Relaxed structures: Pmmn Cu3Al(100) on P-3m1 MgBr2(0001)

4 cells of Cu3Al(100) on 7 of MgBr2(0001), with [01-2] along [5-4-10]; the film is strained by −0.7% and −2.6% in the plane and +1.0% along its normal. The learned potential PET-MAD placed the film on the substrate, for up to three pairs of terminations. DFT then relaxed up to 6 Å on each side of the interface, with the rest of the substrate held and the rest of the film rigid, and the same atoms of each slab alone.

The interface (24 Al, 42 Br, 72 Cu and 21 Mg atoms), relaxed in r2SCAN+rVV10:
159
Lattice="-1.9118 9.9341 0 -7.6472 -6.6227 0 0 0 43.2" pbc="T T F"
Br -7.645 -2.206 6.912
Br -3.822 -2.206 6.912
Br -5.733 1.105 6.912
Br -1.91 1.105 6.912
Br -7.645 4.416 6.912
Br -3.822 4.416 6.912
Br -1.91 7.728 6.912
Mg -5.735 -3.309 8.415
Mg -7.647 0.002 8.415
Mg -3.823 0.002 8.415
Mg 0 0.002 8.415
Mg -5.735 3.314 8.415
Mg -1.912 3.314 8.415
Mg -3.823 6.625 8.415
Br -7.645 -4.414 9.91
Br -5.733 -1.102 9.91
Br -1.909 -1.103 9.91
Br -7.645 2.209 9.91
Br -3.821 2.209 9.91
Br -5.733 5.52 9.91
Br -1.909 5.52 9.91
Br -7.647 -2.208 13.17
Br -3.824 -2.208 13.17
Br -5.735 1.104 13.17
Br -1.912 1.104 13.17
Br -7.647 4.415 13.17
Br -3.824 4.415 13.17
Br -1.912 7.727 13.17
Mg -5.735 -3.311 14.667
Mg -7.647 0 14.667
Mg -3.824 0 14.667
Mg 0 0 14.667
Mg -5.735 3.311 14.667
Mg -1.912 3.311 14.667
Mg -3.824 6.623 14.667
Br -7.647 -4.415 16.165
Br -5.735 -1.104 16.165
Br -1.912 -1.104 16.165
Br -7.647 2.208 16.165
Br -3.824 2.208 16.165
Br -5.735 5.519 16.165
Br -1.912 5.519 16.165
Br -7.653 -2.205 19.297
Br -3.833 -2.2 19.296
Br -5.737 1.106 19.295
Br -1.923 1.108 19.298
Br -7.655 4.425 19.291
Br -3.824 4.42 19.289
Br -1.916 7.735 19.289
Mg -5.743 -3.309 20.792
Mg -7.652 0.009 20.782
Mg -3.831 0 20.8
Mg -0.008 0.007 20.785
Mg -5.738 3.321 20.777
Mg -1.917 3.315 20.788
Mg -3.828 6.631 20.779
Br -7.659 -4.415 22.288
Br -5.751 -1.103 22.288
Br -1.914 -1.104 22.284
Br -7.647 2.223 22.27
Br -3.835 2.214 22.284
Br -5.733 5.525 22.273
Br -1.915 5.531 22.274
Al -5.528 -4.724 25.715
Al -4.092 -0.583 25.711
Al -8.873 1.07 25.714
Al -2.657 3.556 25.715
Cu -7.445 -6.391 25.812
Cu -7.921 -3.904 25.782
Cu -3.615 -3.08 25.808
Cu -6.011 -2.255 25.801
Cu -8.391 -1.426 25.802
Cu -1.704 -1.421 25.783
Cu -6.488 0.234 25.796
Cu -2.181 1.058 25.811
Cu -4.58 1.886 25.795
Cu -6.958 2.715 25.798
Cu -5.049 4.372 25.797
Cu -3.147 6.028 25.807
Cu -6.94 -4.983 27.891
Cu -5.039 -3.326 27.923
Al -7.427 -2.491 27.899
Cu -3.139 -1.662 27.89
Cu -5.503 -0.848 27.889
Cu -7.922 -0.009 27.892
Al -1.214 -0.009 27.904
Cu -3.607 0.815 27.922
Al -5.991 1.65 27.899
Cu -8.382 2.469 27.922
Cu -1.706 2.475 27.892
Cu -4.067 3.289 27.891
Cu -6.487 4.132 27.891
Cu -2.171 4.954 27.922
Al -4.558 5.787 27.905
Cu -2.636 7.433 27.893
Cu -7.423 -6.331 29.995
Al -5.511 -4.684 30.006
Cu -7.903 -3.864 29.998
Cu -3.593 -3.022 29.995
Cu -5.989 -2.192 29.996
Cu -8.373 -1.367 29.997
Cu -1.69 -1.381 29.999
Al -4.077 -0.544 30.004
Cu -6.469 0.275 29.995
Al -8.856 1.111 30.006
Cu -2.159 1.117 29.996
Cu -4.555 1.947 29.998
Cu -6.939 2.773 29.996
Al -2.643 3.595 30.005
Cu -5.035 4.414 29.996
Cu -3.121 6.086 29.997
Cu -6.956 -4.998 32.113
Cu -5.045 -3.337 32.113
Al -7.434 -2.503 32.111
Cu -3.136 -1.684 32.111
Cu -5.522 -0.858 32.113
Cu -7.915 -0.028 32.111
Al -1.22 -0.02 32.111
Cu -3.611 0.803 32.113
Al -6 1.636 32.111
Cu -8.391 2.458 32.113
Cu -1.702 2.456 32.111
Cu -4.088 3.281 32.113
Cu -6.481 4.111 32.111
Cu -2.177 4.942 32.113
Al -4.566 5.775 32.111
Cu -2.655 7.42 32.113
Cu -7.445 -6.374 34.202
Al -5.529 -4.726 34.21
Cu -7.914 -3.888 34.197
Cu -3.604 -3.067 34.201
Cu -6.012 -2.235 34.202
Cu -8.383 -1.412 34.201
Cu -1.7 -1.404 34.197
Al -4.095 -0.586 34.21
Cu -6.48 0.251 34.197
Al -8.874 1.069 34.21
Cu -2.17 1.072 34.201
Cu -4.578 1.904 34.202
Cu -6.949 2.727 34.201
Al -2.661 3.553 34.21
Cu -5.046 4.391 34.197
Cu -3.144 6.043 34.202
Cu -6.951 -4.991 36.303
Cu -5.041 -3.335 36.295
Cu -3.129 -1.677 36.301
Cu -5.517 -0.852 36.303
Cu -7.908 -0.021 36.301
Cu -3.607 0.804 36.295
Cu -8.387 2.46 36.295
Cu -1.695 2.462 36.301
Cu -4.083 3.288 36.303
Cu -6.474 4.118 36.301
Cu -2.173 4.944 36.295
Cu -2.649 7.427 36.303
Al -7.431 -2.507 36.399
Al -1.217 -0.023 36.399
Al -5.997 1.632 36.399
Al -4.563 5.771 36.399

The strained slab of Pmmn Cu3Al(100) alone (24 Al and 72 Cu atoms), relaxed in r2SCAN+rVV10:
96
Lattice="-1.9118 9.9341 0 -7.6472 -6.6227 0 0 0 24" pbc="T T F"
Al -5.523 -4.72 6.618
Al -4.089 -0.581 6.618
Al -8.868 1.075 6.618
Al -2.655 3.559 6.618
Cu -7.442 -6.385 6.744
Cu -7.915 -3.9 6.733
Cu -3.611 -3.076 6.744
Cu -6.008 -2.246 6.744
Cu -8.391 -1.42 6.744
Cu -1.702 -1.416 6.733
Cu -6.481 0.24 6.733
Cu -2.177 1.063 6.744
Cu -4.574 1.893 6.744
Cu -6.957 2.719 6.743
Cu -5.048 4.379 6.733
Cu -3.14 6.033 6.744
Cu -6.932 -4.975 8.825
Al -7.423 -2.479 8.841
Cu -3.139 -1.653 8.825
Cu -5.498 -0.836 8.825
Cu -7.919 0.003 8.825
Al -1.21 0.004 8.841
Al -5.989 1.66 8.841
Cu -1.706 2.486 8.825
Cu -4.064 3.303 8.825
Cu -6.485 4.142 8.825
Al -4.555 5.799 8.841
Cu -2.63 7.442 8.825
Cu -5.037 -3.317 8.856
Cu -3.603 0.822 8.856
Cu -8.382 2.478 8.856
Cu -2.169 4.961 8.856
Cu -7.417 -6.319 10.933
Al -5.505 -4.67 10.942
Cu -7.898 -3.851 10.932
Cu -3.589 -3.009 10.933
Cu -5.983 -2.18 10.933
Cu -8.368 -1.353 10.933
Cu -1.684 -1.368 10.932
Al -4.071 -0.531 10.942
Cu -6.464 0.288 10.932
Al -8.851 1.125 10.942
Cu -2.155 1.13 10.933
Cu -4.55 1.96 10.933
Cu -6.934 2.786 10.933
Al -2.638 3.608 10.942
Cu -5.03 4.427 10.932
Cu -3.116 6.099 10.933
Cu -6.948 -4.981 13.049
Cu -5.037 -3.32 13.049
Al -7.426 -2.486 13.046
Cu -3.128 -1.667 13.047
Cu -5.515 -0.842 13.049
Cu -7.907 -0.011 13.047
Al -1.212 -0.003 13.046
Cu -3.603 0.819 13.049
Al -5.992 1.653 13.046
Cu -8.383 2.475 13.049
Cu -1.694 2.472 13.047
Cu -4.081 3.298 13.049
Cu -6.474 4.128 13.047
Cu -2.17 4.959 13.049
Al -4.558 5.792 13.046
Cu -2.647 7.437 13.049
Cu -7.438 -6.358 15.138
Al -5.521 -4.709 15.146
Cu -7.906 -3.871 15.133
Cu -3.596 -3.051 15.137
Cu -6.004 -2.218 15.138
Cu -8.375 -1.395 15.137
Cu -1.692 -1.387 15.133
Al -4.087 -0.57 15.146
Cu -6.472 0.268 15.133
Al -8.866 1.086 15.146
Cu -2.162 1.089 15.137
Cu -4.57 1.921 15.138
Cu -6.941 2.744 15.137
Al -2.653 3.57 15.146
Cu -5.038 4.407 15.133
Cu -3.136 6.06 15.138
Cu -6.943 -4.974 17.239
Cu -5.033 -3.318 17.231
Cu -3.121 -1.66 17.237
Cu -5.509 -0.835 17.239
Cu -7.9 -0.004 17.237
Cu -3.599 0.821 17.231
Cu -8.379 2.477 17.231
Cu -1.687 2.479 17.237
Cu -4.075 3.304 17.239
Cu -6.466 4.135 17.237
Cu -2.166 4.96 17.231
Cu -2.642 7.444 17.239
Al -7.423 -2.49 17.335
Al -1.21 -0.007 17.335
Al -5.989 1.649 17.335
Al -4.555 5.788 17.335
